Relaxed crystal structures

SiO2 (Im-3m), relaxed in PBE:
{"group": "Im-3m", "cell": {"a": 9.009}, "sites": [["Si", "12d", 0.25, 0, 0.5], ["O", "24h", 0, 0.3519, 0.3519]]}

SiO2 (P63/mmc), relaxed in PBE:
{"group": "P6_3/mmc", "cell": {"a": 9.213, "c": 5.26}, "sites": [["Si", "6h", 0.4415, 0.883, 0.25], ["O", "6h", 0.2373, 0.4746, 0.25], ["O", "6g", 0.5, 0, 0]]}

Si3B2O6(BO3)2 (C2), relaxed in PBE:
{"group": "C2", "cell": {"a": 13.033, "b": 13.931, "c": 8.081, "beta": 132.93}, "sites": [["Si", "4c", 0.1368, 0, 0.1895], ["Si", "2b", 0, 0.2187, 0.5], ["B", "4c", 0.0449, 0.0961, -0.1785], ["B", "4c", 0.1139, 0.3885, 0.5565], ["O", "2a", 0, -0.0692, 0], ["O", "4c", 0.1546, 0.0689, 0.0437], ["O", "4c", 0.0922, 0.0672, 0.3007], ["O", "4c", 0.0758, 0.1541, -0.2759], ["O", "4c", 0.2774, -0.0579, 0.385], ["O", "4c", 0.1194, 0.2903, 0.5501], ["O", "2b", 0, 0.4356, 0.5]]}

SiO2 (P3221), relaxed in PBE:
{"group": "P3_221", "cell": {"a": 5.023, "c": 5.511}, "sites": [["Si", "3a", 0.4768, 0, "2/3"], ["O", "6c", 0.4146, 0.2552, 0.7951]]}
